Relaxed structures from a DFT study of S substituting for Cu at the coincidence interface of Al-terminated θ-CuAl2(001) with two sheets of graphene

They can include metastable forms and reference structures, such as a clean host or a free molecule. Learned potentials proposed many of the starting structures, and made any amorphous part.

A periodic cell (Al64Cu31S), relaxed in r2SCAN+rVV10:
96
Lattice="11.9776 0 0 0 11.9776 0 0 0 9.5793" pbc="T T T"
Al 0.968 3.953 0.007
Al 3.94 10.926 0.002
S 0 0.471 1.186
Cu 8.96 2.946 1.178
Cu 2.973 2.953 1.2
Cu 5.964 5.927 1.189
Cu 11.952 5.987 1.191
Cu 2.982 8.916 1.198
Cu 8.941 8.912 1.186
Cu 5.966 11.926 1.189
Al 3.894 0.895 2.381
Al 6.91 1.994 2.38
Al 5.023 3.898 2.385
Al 10.959 3.955 2.375
Al 2.024 5.01 2.412
Al 8.001 4.99 2.383
Al 3.942 6.882 2.399
Al 9.909 6.894 2.389
Al 0.957 7.992 2.405
Al 6.897 7.965 2.391
Al 10.96 9.803 2.448
Al 5.011 9.883 2.397
Al 7.984 10.925 2.385
Al 9.774 0.898 2.461
Al 0.958 2.214 2.529
Al 2.082 10.891 2.459
Cu 11.952 11.911 3.545
Cu 3.014 2.961 3.609
Cu 8.946 2.962 3.583
Cu 5.966 5.928 3.585
Cu 11.955 5.943 3.589
Cu 3 8.89 3.614
Cu 8.918 8.902 3.595
Cu 5.95 11.928 3.581
Al 2.01 0.887 4.781
Al 7.995 0.896 4.788
Al 5.014 1.981 4.792
Al 11.009 1.988 4.773
Al 0.929 3.92 4.821
Al 6.906 3.89 4.781
Al 3.935 4.982 4.794
Al 9.915 4.986 4.776
Al 2.021 6.882 4.798
Al 7.997 6.87 4.777
Al 5.022 7.961 4.795
Al 11 7.992 4.781
Al 0.924 9.883 4.785
Al 6.906 9.875 4.786
Al 3.917 10.969 4.798
Al 9.911 10.974 4.768
Cu 2.962 2.936 5.989
Cu 8.961 2.936 5.965
Cu 5.963 5.925 5.978
Cu 11.953 5.962 5.98
Cu 2.977 8.921 5.991
Cu 8.949 8.916 5.971
Cu 5.967 11.913 5.978
Cu 11.952 11.921 5.982
Al 10.993 3.919 7.136
Al 3.932 0.897 7.161
Al 9.914 0.884 7.179
Al 0.916 1.984 7.187
Al 6.915 1.978 7.167
Al 5.017 3.89 7.175
Al 2.016 4.99 7.181
Al 7.993 4.985 7.162
Al 3.928 6.869 7.182
Al 9.901 6.877 7.164
Al 0.928 7.992 7.182
Al 6.905 7.959 7.164
Al 5.019 9.878 7.173
Al 11.002 9.878 7.176
Al 2.017 10.975 7.198
Al 8.011 10.968 7.161
Cu 8.915 2.961 8.346
Cu 8.925 8.887 8.347
Cu 2.98 2.962 8.373
Cu 5.96 5.927 8.372
Cu 11.951 5.94 8.372
Cu 3.009 8.903 8.367
Cu 5.97 11.927 8.375
Cu 11.95 11.908 8.418
Al 10.968 2.203 9.43
Al 2.158 0.903 9.498
Al 9.905 5.007 9.547
Al 0.96 9.792 9.511
Al 9.838 10.887 9.5
Al 8.031 0.9 9.57
Al 5.022 1.996 9.574
Al 6.909 3.896 9.568
Al 3.925 4.993 9.571
Al 2.014 6.897 9.573
Al 7.984 6.877 9.563
Al 5.03 7.965 9.569
Al 10.967 7.987 9.555
Al 6.915 9.88 9.563

A periodic cell (Al64Cu31S), relaxed in r2SCAN+rVV10:
96
Lattice="11.9776 0 0 0 11.9776 0 0 0 9.5793" pbc="T T T"
Al 10.965 7.959 0.009
Cu 2.981 2.995 1.186
Cu 8.94 3.009 1.189
Cu 11.958 5.923 1.187
Cu 5.969 5.986 1.188
Cu 2.98 8.96 1.177
Cu 8.967 8.972 1.201
S 0.001 11.431 1.201
Cu 5.97 11.966 1.188
Al 3.943 0.982 2.383
Al 9.86 1.038 2.444
Al 6.921 2.035 2.391
Al 5.03 3.95 2.388
Al 10.966 3.93 2.404
Al 2.023 5.02 2.385
Al 7.987 5.039 2.398
Al 3.933 6.924 2.385
Al 9.906 6.904 2.412
Al 0.98 7.956 2.367
Al 6.913 8.019 2.389
Al 5.025 9.92 2.383
Al 8.043 11.023 2.384
Al 0.955 2.123 2.454
Al 10.977 9.703 2.538
Al 2.165 11.007 2.462
Cu 11.955 0.007 3.545
Cu 3.011 3.009 3.594
Cu 8.928 3.026 3.606
Cu 5.963 5.988 3.585
Cu 11.955 5.975 3.586
Cu 2.985 8.95 3.583
Cu 8.919 8.953 3.613
Cu 5.98 11.967 3.581
Al 2.027 0.933 4.764
Al 8.016 0.947 4.795
Al 5.023 2.037 4.788
Al 11.001 2.038 4.783
Al 0.929 3.922 4.779
Al 6.906 3.953 4.79
Al 3.933 5.043 4.779
Al 9.906 5.034 4.791
Al 2.019 6.926 4.778
Al 7.998 6.929 4.798
Al 5.024 8.024 4.782
Al 11 7.996 4.822
Al 0.921 9.926 4.774
Al 6.919 9.935 4.788
Al 3.943 11.015 4.788
Al 9.923 11.027 4.785
Cu 5.97 -0.001 5.979
Cu 2.979 2.995 5.969
Cu 8.95 2.996 5.984
Cu 5.967 5.989 5.979
Cu 11.955 5.952 5.978
Cu 2.97 8.979 5.965
Cu 8.968 8.98 5.995
Cu 11.958 11.972 5.978
Al 0.942 7.991 7.137
Al 3.919 0.945 7.158
Al 9.911 0.938 7.191
Al 0.929 2.031 7.174
Al 6.909 2.038 7.167
Al 11.004 3.919 7.175
Al 5.023 3.955 7.163
Al 2.027 5.035 7.164
Al 8 5.043 7.175
Al 3.936 6.926 7.161
Al 9.914 6.927 7.181
Al 6.916 8.025 7.174
Al 5.021 9.934 7.166
Al 11.017 9.929 7.188
Al 2.013 11.027 7.178
Al 7.997 11.018 7.17
Cu 3.003 3.022 8.348
Cu 3.023 8.95 8.346
Cu 11.954 0.004 8.416
Cu 8.922 3.013 8.359
Cu 5.971 5.988 8.372
Cu 11.956 5.971 8.368
Cu 8.954 8.958 8.377
Cu 5.952 11.967 8.375
Al 0.967 9.694 9.425
Al 2.083 1.021 9.501
Al 10.959 2.104 9.515
Al 2.028 6.901 9.541
Al 9.775 11.031 9.494
Al 7.984 0.994 9.569
Al 5.014 2.035 9.564
Al 0.957 3.92 9.551
Al 6.899 3.951 9.565
Al 3.946 5.031 9.561
Al 9.914 5.02 9.568
Al 8.003 6.932 9.575
Al 5.031 8.018 9.572
Al 6.912 9.922 9.578
Al 3.903 11.012 9.575

A periodic cell (Al64Cu31S), relaxed in r2SCAN+rVV10:
96
Lattice="11.9776 0 0 0 11.9776 0 0 0 9.5793" pbc="T T T"
Al 1.961 0.992 0.019
Al 4.951 2.081 0.018
Al 6.883 4.007 0.016
Al 3.899 5.068 0.01
Al 2.011 6.973 0.009
Al 4.96 8.033 0.009
Al 11.003 8.006 0.006
Al 0.967 10.013 0.032
Cu 5.857 0.03 1.209
S 9.143 0.035 1.214
Cu 2.937 3.024 1.21
Cu 8.943 3.124 1.219
Cu 5.935 6.016 1.212
Cu 11.952 6.023 1.209
Cu 8.938 8.915 1.202
Cu 2.938 9.017 1.216
Al 3.87 0.986 2.425
Al 0.973 2.021 2.402
Al 4.959 4.005 2.415
Al 11.007 4.034 2.406
Al 2.013 5.067 2.412
Al 7.978 5.1 2.436
Al 3.901 6.971 2.414
Al 9.923 6.952 2.43
Al 0.977 8.002 2.436
Al 6.877 8.03 2.406
Al 4.95 9.962 2.407
Al 1.967 11.051 2.41
Al 10.35 1.391 2.519
Al 6.843 2.139 2.467
Al 11.092 9.876 2.514
Al 7.686 10.76 2.48
Cu 0.003 0.007 3.577
Cu 5.948 0.047 3.61
Cu 2.954 3.031 3.615
Cu 8.945 3.037 3.617
Cu 5.942 6.024 3.616
Cu 11.954 6.005 3.623
Cu 2.973 9.01 3.619
Cu 8.953 9.001 3.602
Al 2.01 0.979 4.801
Al 8.017 0.975 4.812
Al 4.987 2.075 4.803
Al 0.924 3.97 4.798
Al 6.913 3.988 4.802
Al 3.907 5.065 4.807
Al 9.897 5.074 4.816
Al 2.023 6.966 4.819
Al 7.985 6.973 4.801
Al 4.982 8.043 4.809
Al 11 8.055 4.793
Al 0.943 9.975 4.796
Al 3.907 11.058 4.803
Al 9.917 11.073 4.776
Al 6.872 9.931 4.902
Al 11.028 2.092 4.96
Cu 5.941 0.032 6
Cu 11.971 0.029 6.005
Cu 2.959 3.028 6
Cu 8.95 3.039 6.011
Cu 5.944 6.014 6.001
Cu 11.952 6.022 5.998
Cu 2.961 9.013 6.005
Cu 8.946 9.003 5.987
Al 11.022 9.943 7.047
Al 6.876 2.106 7.097
Al 3.903 0.98 7.201
Al 9.912 0.963 7.226
Al 0.943 2.065 7.208
Al 4.979 3.993 7.198
Al 11.001 3.989 7.205
Al 2.025 5.077 7.186
Al 7.991 5.068 7.199
Al 3.907 6.975 7.2
Al 9.897 6.968 7.181
Al 6.909 8.047 7.192
Al 0.926 8.064 7.201
Al 4.986 9.964 7.199
Al 2.01 11.06 7.207
Al 8.01 11.065 7.185
Cu 5.944 0.017 8.39
Cu -0.001 0.054 8.431
Cu 2.971 3.029 8.386
Cu 8.955 3.037 8.397
Cu 5.943 6.015 8.386
Cu 11.953 6.036 8.375
Cu 2.949 9.008 8.39
Cu 8.941 9.003 8.38
Al 7.688 1.277 9.517
Al 11.095 2.171 9.489
Al 6.838 9.902 9.53
Al 10.344 10.647 9.487
Al 0.976 4.045 9.564
Al 9.923 5.089 9.569
Al 7.976 6.94 9.566
Al 3.868 11.055 9.577

A periodic cell (Al60C80Cu29S), relaxed in r2SCAN+rVV10 with the first 58 atoms held:
170
Lattice="5.9905 5.9905 0 -11.981 5.9905 0 -0.4196 -0.4196 19.7198" pbc="T T T"
C -1.664 1.918 14.944
C -3.055 2.309 14.935
C 0.729 2.502 14.941
C -0.66 2.914 14.92
C -5.859 3.106 14.927
C -7.25 3.51 14.918
C -1.061 4.307 14.917
C -2.451 4.716 14.936
C -7.655 4.902 14.927
C -9.041 5.315 14.938
C -0.06 5.302 14.94
C -5.254 5.507 14.93
C 3.722 5.499 14.941
C 2.335 5.91 14.925
C -2.864 6.102 14.932
C -4.254 6.506 14.918
C -9.45 6.704 14.92
C -10.842 7.105 14.925
C 1.934 7.302 14.92
C -8.452 7.706 14.935
C 0.545 7.71 14.938
C -4.659 7.897 14.932
C -6.044 8.309 14.936
C -2.257 8.504 14.942
C -8.843 9.097 14.944
C -6.454 9.7 14.917
C -7.846 10.1 14.92
C -5.459 10.701 14.94
C -1.261 0.516 14.996
C 1.737 3.51 14.996
C -3.456 3.708 14.985
C -4.858 4.113 14.963
C 1.332 4.911 14.953
C -6.648 5.902 14.963
C -11.84 6.102 14.953
C -0.46 6.701 14.998
C -1.862 7.109 14.981
C -7.053 7.305 14.985
C -3.652 8.898 14.981
C -4.059 10.301 14.998
Cu -1.098 0.675 17.244
Cu 1.895 3.673 17.244
Cu -3.961 3.789 17.232
Cu -6.971 6.799 17.232
Cu -0.973 6.787 17.231
Cu -3.974 9.788 17.231
Al -3.086 1.701 18.49
Al -6.033 2.825 18.484
Al -0.11 2.755 18.494
Al -7.935 4.728 18.484
Al -1.942 4.727 18.487
Al 3.975 4.66 18.494
Al -10.982 5.792 18.486
Al -4.933 5.828 18.483
Al 1.022 5.769 18.486
Al -9.06 7.675 18.49
Al -3.03 7.73 18.478
Al -6.034 8.819 18.487
Al 1.44 2.107 1.101
Al -1.547 3.215 1.088
Al -5.636 5.132 1.073
Al 0.345 5.119 1.098
Al -8.629 6.223 1.093
Al -2.64 6.232 1.09
Al 3.331 6.209 1.103
Al -4.53 8.13 1.094
Al 1.458 8.118 1.091
Al -7.538 9.215 1.087
Al -1.541 9.225 1.104
Al -5.634 11.106 1.107
Cu -0.603 1.167 2.283
Cu -3.591 4.177 2.26
Cu 2.395 4.163 2.279
Cu -6.583 7.174 2.26
Cu -0.593 7.174 2.272
Cu -3.588 10.17 2.304
Al -2.627 2.13 3.449
Al -1.546 5.13 3.435
Al -4.536 6.218 3.44
Al -5.625 3.213 3.461
Al 0.356 3.207 3.454
Al -7.555 5.135 3.465
Al 4.426 5.133 3.481
Al -10.547 6.194 3.477
Al 1.433 6.212 3.453
Al -8.636 8.119 3.454
Al -2.627 8.146 3.466
Al -5.616 9.211 3.468
Cu -3.572 4.152 4.628
Cu -6.585 7.17 4.643
Cu -0.608 1.183 4.682
Cu 2.38 4.194 4.655
Cu -0.588 7.161 4.664
Cu -3.588 10.163 4.764
Al -4.543 2.137 5.826
Al 1.442 2.162 5.813
Al -1.548 3.233 5.819
Al -5.592 5.143 5.78
Al 0.355 5.122 5.827
Al -8.638 6.234 5.778
Al -2.638 6.187 5.784
Al -4.538 8.099 5.771
Al -7.576 9.192 5.797
Al -1.511 9.232 5.787
Al -5.658 11.093 5.798
Al 3.352 6.21 5.857
Cu -0.581 1.173 7.139
Cu -3.597 4.181 7.089
Cu 2.408 4.177 7.131
Cu -6.596 7.156 7.085
Cu -0.621 7.184 7.113
Al -7.414 5.085 8.049
Al -2.721 8.018 8.031
Al -2.671 2.107 8.088
Al -5.635 3.226 8.096
Al 0.307 3.283 8.081
Al -1.544 5.112 8.088
Al 4.512 5.073 8.082
Al -4.552 6.218 8.093
Al -10.464 6.316 8.062
Al 1.459 6.271 8.092
Al -8.623 8.107 8.105
Al -5.703 9.2 8.06
S -3.563 10.169 8.788
C -2.582 0.981 11.642
C -2.987 2.374 11.632
C -4.381 2.78 11.637
C -0.591 2.974 11.641
C -1.984 3.378 11.633
C 0.412 3.977 11.641
C 2.809 4.576 11.646
C -2.389 4.771 11.633
C -3.782 5.176 11.646
C 0.008 5.37 11.636
C -1.385 5.775 11.639
C 2.405 5.969 11.638
C 1.011 6.373 11.632
C 0.606 7.767 11.642
C -1.19 0.578 11.657
C -0.187 1.581 11.656
C -7.182 3.574 11.7
C 1.805 3.573 11.65
C -8.573 3.977 11.74
C -4.786 4.173 11.652
C -6.178 4.576 11.678
C -8.977 5.37 11.721
C -10.37 5.774 11.7
C -6.582 5.969 11.675
C -7.975 6.372 11.683
C -4.186 6.569 11.667
C -5.578 6.972 11.668
C -10.775 7.168 11.672
C -1.79 7.168 11.668
C -3.183 7.573 11.692
C -8.379 7.767 11.664
C -9.772 8.171 11.665
C -0.787 8.171 11.67
C -5.982 8.366 11.672
C -7.376 8.77 11.66
C -3.585 8.964 11.732
C -4.978 9.368 11.706
C -7.78 10.162 11.658
C -5.383 10.761 11.697
C -6.776 11.165 11.667
Cu -1.04 0.731 19.611
Cu 1.954 3.728 19.612
Cu -4.001 3.767 19.595
Cu -6.995 6.764 19.595
Cu -1.006 6.762 19.6
Cu -3.998 9.755 19.611

A periodic cell (Al60C80Cu29S), relaxed in r2SCAN+rVV10 with the first 58 atoms held:
170
Lattice="5.9905 5.9905 0 -11.981 5.9905 0 -0.4196 -0.4196 19.7198" pbc="T T T"
C -1.664 1.918 14.944
C -3.055 2.309 14.935
C 0.729 2.502 14.941
C -0.66 2.914 14.92
C -5.859 3.106 14.927
C -7.25 3.51 14.918
C -1.061 4.307 14.917
C -2.451 4.716 14.936
C -7.655 4.902 14.927
C -9.041 5.315 14.938
C -0.06 5.302 14.94
C -5.254 5.507 14.93
C 3.722 5.499 14.941
C 2.335 5.91 14.925
C -2.864 6.102 14.932
C -4.254 6.506 14.918
C -9.45 6.704 14.92
C -10.842 7.105 14.925
C 1.934 7.302 14.92
C -8.452 7.706 14.935
C 0.545 7.71 14.938
C -4.659 7.897 14.932
C -6.044 8.309 14.936
C -2.257 8.504 14.942
C -8.843 9.097 14.944
C -6.454 9.7 14.917
C -7.846 10.1 14.92
C -5.459 10.701 14.94
C -1.261 0.516 14.996
C 1.737 3.51 14.996
C -3.456 3.708 14.985
C -4.858 4.113 14.963
C 1.332 4.911 14.953
C -6.648 5.902 14.963
C -11.84 6.102 14.953
C -0.46 6.701 14.998
C -1.862 7.109 14.981
C -7.053 7.305 14.985
C -3.652 8.898 14.981
C -4.059 10.301 14.998
Cu -1.098 0.675 17.244
Cu 1.895 3.673 17.244
Cu -3.961 3.789 17.232
Cu -6.971 6.799 17.232
Cu -0.973 6.787 17.231
Cu -3.974 9.788 17.231
Al -3.086 1.701 18.49
Al -6.033 2.825 18.484
Al -0.11 2.755 18.494
Al -7.935 4.728 18.484
Al -1.942 4.727 18.487
Al 3.975 4.66 18.494
Al -10.982 5.792 18.486
Al -4.933 5.828 18.483
Al 1.022 5.769 18.486
Al -9.06 7.675 18.49
Al -3.03 7.73 18.478
Al -6.034 8.819 18.487
Al 1.439 2.104 1.101
Al -1.547 3.215 1.089
Al -5.63 5.14 1.086
Al 0.342 5.118 1.097
Al -8.619 6.226 1.093
Al -2.641 6.234 1.089
Al 3.328 6.201 1.099
Al -4.54 8.126 1.093
Al 1.461 8.124 1.086
Al -7.544 9.207 1.098
Al -1.53 9.235 1.092
Al -5.648 11.096 1.096
Cu -0.609 1.164 2.277
Cu -3.589 4.179 2.267
Cu 2.39 4.159 2.284
Cu -6.583 7.174 2.299
Cu -0.589 7.176 2.263
Cu -3.589 10.171 2.263
Al -1.547 5.127 3.439
Al -2.635 8.118 3.445
Al -2.637 2.143 3.451
Al -5.624 3.217 3.453
Al 0.353 3.208 3.458
Al -7.543 5.148 3.464
Al 4.422 5.127 3.473
Al -10.541 6.222 3.458
Al -4.563 6.209 3.462
Al 1.441 6.196 3.451
Al -8.61 8.127 3.475
Al -5.63 9.198 3.465
Cu -0.576 7.153 4.631
Cu -3.591 10.162 4.644
Cu -0.624 1.187 4.653
Cu -3.582 4.165 4.659
Cu 2.386 4.177 4.682
Cu -6.586 7.167 4.759
Al -4.551 2.129 5.827
Al 1.408 2.132 5.812
Al -1.54 3.219 5.819
Al -5.652 5.096 5.777
Al 0.339 5.127 5.819
Al -8.653 6.23 5.777
Al -2.611 6.213 5.783
Al -4.521 8.109 5.77
Al -7.524 9.226 5.798
Al -1.563 9.172 5.784
Al -5.618 11.147 5.795
Al 3.351 6.211 5.858
Cu -0.604 1.169 7.128
Cu -3.604 4.195 7.105
Cu 2.406 4.155 7.14
Cu -0.604 7.179 7.093
Cu -3.579 10.17 7.083
Al -7.5 5.007 8.049
Al -4.455 6.284 8.028
Al -2.7 2.117 8.086
Al -5.638 3.227 8.099
Al 0.294 3.271 8.078
Al -1.537 5.123 8.085
Al 4.499 5.058 8.084
Al -10.53 6.196 8.107
Al 1.467 6.242 8.091
Al -8.748 8.04 8.057
Al -2.661 8.116 8.079
Al -5.618 9.278 8.066
S -6.601 7.147 8.787
C -1.197 0.615 11.65
C -2.59 1.019 11.641
C -0.194 1.619 11.647
C -2.994 2.412 11.634
C -4.388 2.818 11.641
C -0.598 3.012 11.639
C -1.991 3.416 11.635
C 0.405 4.015 11.643
C -2.396 4.809 11.64
C 0.001 5.408 11.635
C -1.392 5.813 11.635
C 2.398 6.006 11.64
C 1.005 6.411 11.63
C 0.599 7.805 11.635
C -0.794 8.21 11.649
C 1.198 1.215 11.658
C 2.202 2.218 11.668
C -7.188 3.611 11.672
C 1.798 3.611 11.656
C -8.58 4.015 11.671
C -4.792 4.211 11.669
C 4.195 4.209 11.67
C -6.185 4.615 11.696
C 2.802 4.614 11.655
C -3.789 5.214 11.667
C 5.198 5.213 11.663
C -8.984 5.409 11.675
C -10.378 5.813 11.658
C -6.588 6.006 11.735
C -7.981 6.41 11.709
C -4.194 6.606 11.696
C -5.585 7.01 11.737
C -1.797 7.206 11.651
C -3.19 7.61 11.675
C -8.386 7.804 11.695
C -5.989 8.402 11.717
C -7.382 8.807 11.699
C -3.593 9.002 11.675
C -4.987 9.406 11.681
C -5.391 10.8 11.666
Cu -1.039 0.727 19.611
Cu 1.949 3.727 19.611
Cu -3.997 3.767 19.596
Cu -6.995 6.764 19.604
Cu -1.007 6.766 19.599
Cu -3.998 9.755 19.6

A periodic cell (Al60C80Cu29S), relaxed in r2SCAN+rVV10 with the first 58 atoms held:
170
Lattice="5.9905 5.9905 0 -11.981 5.9905 0 -0.4196 -0.4196 19.7198" pbc="T T T"
C -1.664 1.918 14.944
C -3.055 2.309 14.935
C 0.729 2.502 14.941
C -0.66 2.914 14.92
C -5.859 3.106 14.927
C -7.25 3.51 14.918
C -1.061 4.307 14.917
C -2.451 4.716 14.936
C -7.655 4.902 14.927
C -9.041 5.315 14.938
C -0.06 5.302 14.94
C -5.254 5.507 14.93
C 3.722 5.499 14.941
C 2.335 5.91 14.925
C -2.864 6.102 14.932
C -4.254 6.506 14.918
C -9.45 6.704 14.92
C -10.842 7.105 14.925
C 1.934 7.302 14.92
C -8.452 7.706 14.935
C 0.545 7.71 14.938
C -4.659 7.897 14.932
C -6.044 8.309 14.936
C -2.257 8.504 14.942
C -8.843 9.097 14.944
C -6.454 9.7 14.917
C -7.846 10.1 14.92
C -5.459 10.701 14.94
C -1.261 0.516 14.996
C 1.737 3.51 14.996
C -3.456 3.708 14.985
C -4.858 4.113 14.963
C 1.332 4.911 14.953
C -6.648 5.902 14.963
C -11.84 6.102 14.953
C -0.46 6.701 14.998
C -1.862 7.109 14.981
C -7.053 7.305 14.985
C -3.652 8.898 14.981
C -4.059 10.301 14.998
Cu -1.098 0.675 17.244
Cu 1.895 3.673 17.244
Cu -3.961 3.789 17.232
Cu -6.971 6.799 17.232
Cu -0.973 6.787 17.231
Cu -3.974 9.788 17.231
Al -3.086 1.701 18.49
Al -6.033 2.825 18.484
Al -0.11 2.755 18.494
Al -7.935 4.728 18.484
Al -1.942 4.727 18.487
Al 3.975 4.66 18.494
Al -10.982 5.792 18.486
Al -4.933 5.828 18.483
Al 1.022 5.769 18.486
Al -9.06 7.675 18.49
Al -3.03 7.73 18.478
Al -6.034 8.819 18.487
Al 1.427 2.108 1.102
Al -1.548 3.209 1.098
Al -5.63 5.133 1.077
Al 0.337 5.11 1.095
Al -8.632 6.229 1.091
Al -2.639 6.227 1.089
Al 3.336 6.204 1.101
Al -4.53 8.126 1.089
Al 1.461 8.119 1.091
Al -7.54 9.221 1.086
Al -1.533 9.226 1.097
Al -5.643 11.109 1.105
Cu -0.609 1.168 2.309
Cu -3.588 4.176 2.271
Cu 2.388 4.161 2.271
Cu -6.583 7.176 2.263
Cu -0.593 7.167 2.268
Cu -3.59 10.17 2.273
Al -5.629 3.219 3.445
Al -7.54 5.129 3.442
Al -4.549 6.202 3.443
Al -2.634 8.137 3.445
Al -2.623 2.137 3.472
Al 0.354 3.194 3.475
Al -1.556 5.131 3.459
Al 4.426 5.136 3.473
Al -10.561 6.205 3.473
Al 1.443 6.217 3.457
Al -8.631 8.111 3.455
Al -5.625 9.207 3.458
Cu -6.567 7.152 4.634
Cu -0.621 7.183 4.64
Cu -3.598 4.181 4.665
Cu 2.393 4.169 4.655
Cu -3.583 10.154 4.668
Cu -0.601 1.171 4.764
Al -4.574 2.128 5.793
Al 1.46 2.12 5.788
Al -1.534 3.235 5.796
Al -5.649 5.122 5.806
Al 0.367 5.158 5.794
Al -8.605 6.216 5.791
Al -2.638 6.213 5.837
Al 3.33 6.221 5.79
Al -4.553 8.119 5.831
Al -7.557 9.173 5.79
Al -1.538 9.209 5.816
Al -5.65 11.088 5.796
Cu -3.583 4.151 7.114
Cu 2.402 4.179 7.103
Cu -6.593 7.174 7.097
Cu -0.604 7.157 7.105
Cu -3.601 10.183 7.117
Al -2.763 2.062 8.062
Al -5.67 3.242 8.073
Al 0.336 3.322 8.067
Al 4.479 4.994 8.067
Al -7.499 5.096 8.068
Al -1.531 5.093 8.096
Al -4.517 6.226 8.077
Al 1.441 6.212 8.104
Al -10.425 6.285 8.053
Al -8.638 8.124 8.101
Al -2.696 8.092 8.072
Al -5.636 9.212 8.11
S -0.611 1.164 8.777
C -4.418 2.819 11.646
C -7.218 3.614 11.647
C -8.611 4.018 11.647
C -4.822 4.212 11.645
C -6.215 4.616 11.648
C -2.425 4.811 11.646
C -3.819 5.215 11.642
C -1.422 5.815 11.642
C -6.619 6.009 11.643
C -8.012 6.413 11.645
C 0.974 6.413 11.644
C -4.223 6.609 11.642
C -5.615 7.012 11.639
C -1.827 7.208 11.642
C -3.22 7.612 11.646
C -8.416 7.807 11.649
C 0.569 7.807 11.64
C -0.824 8.211 11.641
C -6.021 8.406 11.64
C -7.413 8.81 11.647
C -3.623 9.005 11.647
C -5.017 9.41 11.646
C -1.228 0.618 11.746
C -2.619 1.021 11.702
C 1.167 1.219 11.709
C 2.17 2.22 11.674
C -3.024 2.414 11.672
C -0.628 3.013 11.708
C -2.02 3.417 11.675
C 1.768 3.613 11.67
C 0.375 4.017 11.674
C 4.164 4.213 11.667
C 2.771 4.616 11.665
C 5.167 5.217 11.703
C -9.015 5.411 11.65
C -0.029 5.41 11.65
C -10.409 5.816 11.675
C 2.368 6.009 11.666
C -5.422 10.803 11.675
C -0.224 1.622 11.75
Cu -1.041 0.731 19.618
Cu 1.95 3.728 19.609
Cu -3.999 3.765 19.597
Cu -6.997 6.767 19.596
Cu -1.004 6.76 19.602
Cu -3.996 9.756 19.6
